Relaxed structures: Fm-3m PrH2(111) on R-3m SnSb2Te4(0001)

9 cells of PrH2(111) on 7 of SnSb2Te4(0001), with [01-1] along [41-50]; the film is strained by −2.5% and −2.5% in the plane and +1.4% along its normal. The learned potential PET-MAD placed the film on the substrate, for up to three pairs of terminations. DFT then relaxed up to 6 Å on each side of the interface, with the rest of the substrate held and the rest of the film rigid, and the same atoms of each slab alone.

The interface (72 H, 36 Pr, 28 Sb, 14 Sn and 56 Te atoms), relaxed in r2SCAN+rVV10:
206
Lattice="-2.1665 11.2573 0 -8.6659 -7.5049 0 0 0 53.76" pbc="T T F"
Te -8.664 -2.498 7.381
Te -4.331 -2.498 7.381
Te -6.498 1.255 7.381
Te -2.165 1.255 7.381
Te -8.664 5.007 7.381
Te -4.331 5.007 7.381
Te -2.165 8.76 7.381
Sb -8.662 -7.498 9.047
Sb -6.495 -3.746 9.047
Sb -8.662 0.007 9.047
Sb -4.329 0.007 9.047
Sb -6.495 3.759 9.047
Sb -2.162 3.759 9.047
Sb -4.329 7.511 9.047
Te -8.668 -5.001 11.03
Te -6.501 -1.249 11.03
Te -2.168 -1.249 11.03
Te -8.668 2.504 11.03
Te -4.335 2.504 11.03
Te -6.501 6.256 11.03
Te -2.168 6.256 11.03
Sn -8.666 -2.502 12.903
Sn -4.333 -2.502 12.903
Sn -6.499 1.251 12.903
Sn -2.167 1.251 12.903
Sn -8.666 5.003 12.903
Sn -4.333 5.003 12.903
Sn -2.167 8.756 12.903
Te -6.499 -3.752 14.784
Te -8.666 0 14.784
Te -4.333 0 14.784
Te 0 0 14.784
Te -6.499 3.752 14.784
Te -2.167 3.752 14.784
Te -4.333 7.505 14.784
Sb -8.666 -5.003 16.759
Sb -6.499 -1.251 16.759
Sb -2.167 -1.251 16.759
Sb -8.666 2.502 16.759
Sb -4.333 2.502 16.759
Sb -6.499 6.254 16.759
Sb -2.167 6.254 16.759
Te -8.666 -2.502 18.417
Te -4.333 -2.502 18.417
Te -6.499 1.251 18.417
Te -2.167 1.251 18.417
Te -8.666 5.003 18.417
Te -4.333 5.003 18.417
Te -2.167 8.756 18.417
Te -6.499 -3.752 21.493
Te -8.666 0 21.493
Te -4.333 0 21.493
Te 0 0 21.493
Te -6.499 3.752 21.493
Te -2.167 3.752 21.493
Te -4.333 7.505 21.493
Sb -8.666 -5.003 23.151
Sb -6.499 -1.251 23.151
Sb -2.167 -1.251 23.151
Sb -8.666 2.502 23.151
Sb -4.333 2.502 23.151
Sb -6.499 6.254 23.151
Sb -2.167 6.254 23.151
Te -8.666 -2.502 25.126
Te -4.333 -2.502 25.126
Te -6.499 1.251 25.126
Te -2.167 1.251 25.126
Te -8.666 5.003 25.126
Te -4.333 5.003 25.126
Te -2.167 8.756 25.126
Sn -6.499 -3.752 27.006
Sn -8.666 0 27.006
Sn -4.333 0 27.006
Sn 0 0 27.006
Sn -6.499 3.752 27.006
Sn -2.167 3.752 27.006
Sn -4.333 7.505 27.006
Te -4.244 2.445 28.689
Te -8.707 2.477 28.728
Te -8.752 -4.913 28.929
Te -6.442 -1.214 28.86
Te -6.537 6.228 28.938
Te -2.09 6.282 28.974
Te -2.18 -1.276 29.05
Sb -4.742 4.587 30.519
Sb -8.394 -2.646 30.66
Sb -2.311 8.673 30.808
Sb -4.28 -2.625 30.875
Sb -8.899 4.651 30.94
Sb -6.843 2.638 31.165
Te -4.346 7.332 32.342
Te -6.36 -4.175 32.586
Te -0.511 0.14 32.766
Sb -2.943 1.744 32.808
Te -1.605 4.33 32.993
Te -4.937 -0.614 33.202
Te -8.841 0.629 33.209
Te -5.759 3.569 33.634
H -6.463 6.994 34.98
H -9.283 4.545 35.057
H -3.598 9.505 35.072
Pr -8.656 -5.066 35.223
H -7.898 -2.968 35.192
H -2.898 5.794 35.201
Pr -10.079 2.428 35.521
Pr -5.717 -2.575 35.569
Pr -9.387 -1.322 35.597
Pr -2.845 -0.061 35.597
Pr -6.512 1.135 35.589
Pr -4.328 7.44 35.606
Pr -3.486 3.678 35.666
Pr -7.229 5.025 35.835
H -2.033 2.003 36.233
H -0.615 0.337 36.333
H -4.343 1.618 36.349
H -6.597 -4.604 36.372
H -3.536 -2.159 36.415
H -7.211 -0.973 36.361
H -7.939 2.882 36.373
H -1.322 4.125 36.411
H -2.201 7.874 36.421
H -4.962 5.383 36.453
H -5.026 -0.5 36.557
H -8.645 0.768 36.611
H -5.785 3.345 37.137
H -8.617 -5.053 37.795
H -5.767 -2.569 37.926
H -9.34 -1.328 37.95
H -2.838 -0.036 37.943
H -6.471 1.147 37.923
H -10.057 2.464 37.905
H -3.495 3.682 37.991
H -4.281 7.434 37.975
H -7.228 4.984 38.104
Pr -6.484 -4.623 38.811
Pr -3.563 -2.166 38.804
Pr -7.178 -0.896 38.832
Pr -0.649 0.363 38.777
Pr -4.321 1.626 38.823
Pr -7.873 2.858 38.811
Pr -1.371 4.12 38.825
Pr -5 5.349 38.816
Pr -2.13 7.873 38.805
H -5.008 -0.474 39.644
H -8.619 0.778 39.648
H -2.139 2.017 39.617
H -9.328 4.514 39.635
H -2.834 5.781 39.647
H -3.567 9.545 39.639
H -7.899 -2.954 39.65
H -5.736 3.272 39.708
H -6.456 7.021 39.655
H -6.455 -4.651 41.129
H -3.567 -2.15 41.129
H -7.177 -0.899 41.129
H -0.678 0.352 41.129
H -4.289 1.603 41.129
H -7.899 2.854 41.129
H -1.4 4.104 41.129
H -5.011 5.355 41.129
H -2.122 7.857 41.129
Pr -7.897 -2.982 42.044
Pr -5.009 -0.481 42.044
Pr -8.62 0.77 42.044
Pr -2.12 2.021 42.044
Pr -5.731 3.272 42.044
Pr -9.342 4.523 42.044
Pr -2.842 5.773 42.044
Pr -6.453 7.024 42.044
Pr -3.565 9.526 42.044
H -8.623 -5.068 42.984
H -5.734 -2.566 42.984
H -9.345 -1.315 42.984
H -2.845 -0.064 42.984
H -6.456 1.186 42.984
H -10.067 2.437 42.984
H -3.567 3.688 42.984
H -7.178 4.939 42.984
H -4.29 7.441 42.984
H -7.902 -2.991 44.468
H -5.014 -0.49 44.468
H -8.625 0.761 44.468
H -2.125 2.012 44.468
H -5.736 3.263 44.468
H -9.347 4.514 44.468
H -2.847 5.764 44.468
H -6.458 7.015 44.468
H -3.57 9.517 44.468
Pr -8.622 -5.07 45.313
Pr -5.733 -2.569 45.313
Pr -9.344 -1.318 45.313
Pr -2.845 -0.067 45.313
Pr -6.455 1.184 45.313
Pr -10.066 2.434 45.313
Pr -3.567 3.685 45.313
Pr -7.178 4.936 45.313
Pr -4.289 7.438 45.313
H -6.459 -4.654 46.328
H -3.57 -2.152 46.328
H -7.181 -0.901 46.328
H -0.682 0.35 46.328
H -4.292 1.601 46.328
H -7.903 2.851 46.328
H -1.404 4.102 46.328
H -5.015 5.353 46.328
H -2.126 7.855 46.328

The strained slab of Fm-3m PrH2(111) alone (72 H and 36 Pr atoms), relaxed in r2SCAN+rVV10:
108
Lattice="-2.1665 11.2573 0 -8.6659 -7.5049 0 0 0 25.6" pbc="T T F"
H -7.915 -2.953 7.042
H -5.026 -0.451 7.042
H -8.637 0.8 7.042
H -2.137 2.05 7.042
H -5.748 3.301 7.042
H -9.359 4.552 7.042
H -2.86 5.803 7.042
H -6.47 7.054 7.042
H -3.582 9.555 7.042
Pr -8.636 -5.036 8.038
Pr -5.747 -2.535 8.038
Pr -9.358 -1.284 8.038
Pr -2.859 -0.033 8.038
Pr -6.469 1.218 8.038
Pr -10.08 2.469 8.038
Pr -3.581 3.719 8.038
Pr -7.192 4.97 8.038
Pr -4.303 7.472 8.038
H -6.469 -4.619 8.79
H -3.581 -2.117 8.79
H -7.192 -0.866 8.79
H -0.692 0.385 8.79
H -4.303 1.635 8.79
H -7.914 2.886 8.79
H -1.414 4.137 8.79
H -5.025 5.388 8.79
H -2.136 7.889 8.79
H -8.633 -5.034 10.331
H -5.745 -2.532 10.331
H -9.355 -1.282 10.331
H -2.856 -0.031 10.331
H -6.467 1.22 10.331
H -10.077 2.471 10.331
H -3.578 3.722 10.331
H -7.189 4.972 10.331
H -4.3 7.474 10.331
Pr -6.465 -4.615 11.201
Pr -3.577 -2.114 11.201
Pr -7.188 -0.863 11.201
Pr -0.688 0.388 11.201
Pr -4.299 1.639 11.2
Pr -7.91 2.89 11.201
Pr -1.41 4.141 11.201
Pr -5.021 5.391 11.2
Pr -2.132 7.893 11.201
H -7.91 -2.948 12.069
H -5.021 -0.446 12.069
H -8.632 0.805 12.069
H -2.132 2.055 12.069
H -5.743 3.306 12.069
H -9.354 4.557 12.069
H -2.855 5.808 12.069
H -6.465 7.059 12.069
H -3.577 9.56 12.069
H -6.466 -4.626 13.551
H -3.577 -2.124 13.551
H -7.188 -0.873 13.551
H -0.689 0.377 13.551
H -4.299 1.628 13.551
H -7.91 2.879 13.551
H -1.411 4.13 13.551
H -5.021 5.381 13.551
H -2.133 7.882 13.551
Pr -7.908 -2.957 14.465
Pr -5.02 -0.455 14.465
Pr -8.63 0.796 14.465
Pr -2.131 2.046 14.465
Pr -5.742 3.297 14.465
Pr -9.352 4.548 14.465
Pr -2.853 5.799 14.465
Pr -6.464 7.05 14.465
Pr -3.575 9.551 14.465
H -8.633 -5.042 15.405
H -5.745 -2.541 15.405
H -9.355 -1.29 15.405
H -2.856 -0.039 15.405
H -6.467 1.212 15.405
H -10.078 2.463 15.405
H -3.578 3.714 15.405
H -7.189 4.964 15.405
H -4.3 7.466 15.405
H -7.913 -2.966 16.889
H -5.025 -0.464 16.889
H -8.635 0.787 16.889
H -2.136 2.038 16.889
H -5.747 3.288 16.889
H -9.358 4.539 16.889
H -2.858 5.79 16.889
H -6.469 7.041 16.889
H -3.58 9.542 16.889
Pr -8.633 -5.045 17.734
Pr -5.744 -2.543 17.734
Pr -9.355 -1.293 17.734
Pr -2.855 -0.042 17.734
Pr -6.466 1.209 17.734
Pr -10.077 2.46 17.734
Pr -3.578 3.711 17.734
Pr -7.188 4.961 17.734
Pr -4.3 7.463 17.734
H -6.47 -4.628 18.749
H -3.581 -2.126 18.749
H -7.192 -0.876 18.749
H -0.692 0.375 18.749
H -4.303 1.626 18.749
H -7.914 2.877 18.749
H -1.415 4.128 18.749
H -5.025 5.378 18.749
H -2.137 7.88 18.749
